Relaxed surfaces of Pt3Se12Hf3Re8S16 (P-1)

Miller indices refer to the conventional cell with roughly a = 6.4 Å, b = 6.5 Å, c = 25.1 Å, alpha = 95.2°, beta = 91.8°, gamma = 60.9°. A slab's termination, or an adsorbate's site, needn't be the most stable one. Unless it was free, the lattice is the bulk crystal's, which may come from another functional.

A (001) slab (3 Hf, 3 Pt, 8 Re, 16 S and 12 Se atoms), relaxed in r2SCAN+rVV10 with the first 21 atoms held:
42
Lattice="6.3936 0 0 3.1551 5.6352 0 0 0 36.7705" pbc="T T F"
S 6.381 1.427 13.694
S 3.079 1.668 13.875
S 4.777 4.274 14.078
S 7.829 4.445 14.251
Re 4.91 2.137 15.382
Re 1.323 2.284 15.423
Re 3.284 5.511 15.444
Re 2.935 0.021 15.486
S 3.173 3.35 16.61
S 6.223 3.519 16.793
S 4.763 0.488 16.994
S 1.467 0.737 17.174
Se 6.144 1.808 20.179
Se 2.946 3.684 20.174
Se 6.131 5.545 20.184
Pt 1.904 1.795 21.472
Pt 5.084 3.674 21.493
Pt 8.268 5.552 21.482
Se 4.041 1.786 22.79
Se 7.238 3.662 22.785
Se 4.012 5.56 22.78
Se 6.791 1.841 7.497
Se 3.586 3.726 7.499
Se 6.771 5.6 7.499
Hf 2.538 1.842 9.061
Hf 5.729 3.72 9.069
Hf 8.909 5.595 9.078
Se 4.678 1.841 10.63
Se 7.865 3.71 10.647
Se 4.659 5.596 10.64
S 5.522 4.745 25.806
S 8.619 4.995 25.985
S 7.157 1.965 26.189
S 3.816 2.134 26.37
Re 4.054 5.463 27.493
Re 6.861 5.608 27.535
Re 5.666 3.2 27.561
Re 2.078 3.347 27.598
S 5.554 1.041 28.734
S 2.213 1.206 28.903
S 3.907 3.819 29.106
S 7.007 4.062 29.287

A (001) slab (3 Hf, 3 Pt, 8 Re, 16 S and 12 Se atoms), relaxed in r2SCAN+rVV10 with the first 21 atoms held:
42
Lattice="6.3936 0 0 3.1551 5.6352 0 0 0 36.8055" pbc="T T F"
S 5.52 4.733 13.116
S 8.618 4.982 13.296
S 7.158 1.951 13.497
S 3.814 2.119 13.681
Re 4.053 5.449 14.804
Re 6.858 5.594 14.846
Re 5.665 3.185 14.867
Re 2.078 3.333 14.909
S 5.552 1.025 16.04
S 2.211 1.196 16.213
S 3.909 3.802 16.416
S 7 4.043 16.597
Se 5.512 1.761 19.631
Se 5.487 5.512 19.64
Se 2.311 3.636 19.65
Hf 1.255 1.755 21.203
Hf 4.453 3.632 21.219
Hf 7.628 5.511 21.211
Se 3.397 1.751 22.771
Se 6.589 3.626 22.79
Se 3.376 5.51 22.781
Se 6.153 1.777 7.49
Se 2.949 3.647 7.489
Se 6.122 5.525 7.488
Pt 1.905 1.767 8.793
Pt 5.087 3.645 8.803
Pt 8.268 5.524 8.788
Se 4.048 1.754 10.101
Se 7.237 3.639 10.098
Se 4.009 5.527 10.091
S 5.101 1.341 25.835
S 1.796 1.584 26.017
S 3.494 4.189 26.222
S 6.548 4.36 26.394
Re 3.628 2.053 27.522
Re 6.436 2.199 27.567
Re 8.396 5.427 27.588
Re 4.808 5.572 27.629
S 1.89 3.268 28.764
S 4.942 3.432 28.933
S 3.482 0.409 29.135
S 6.58 0.651 29.318
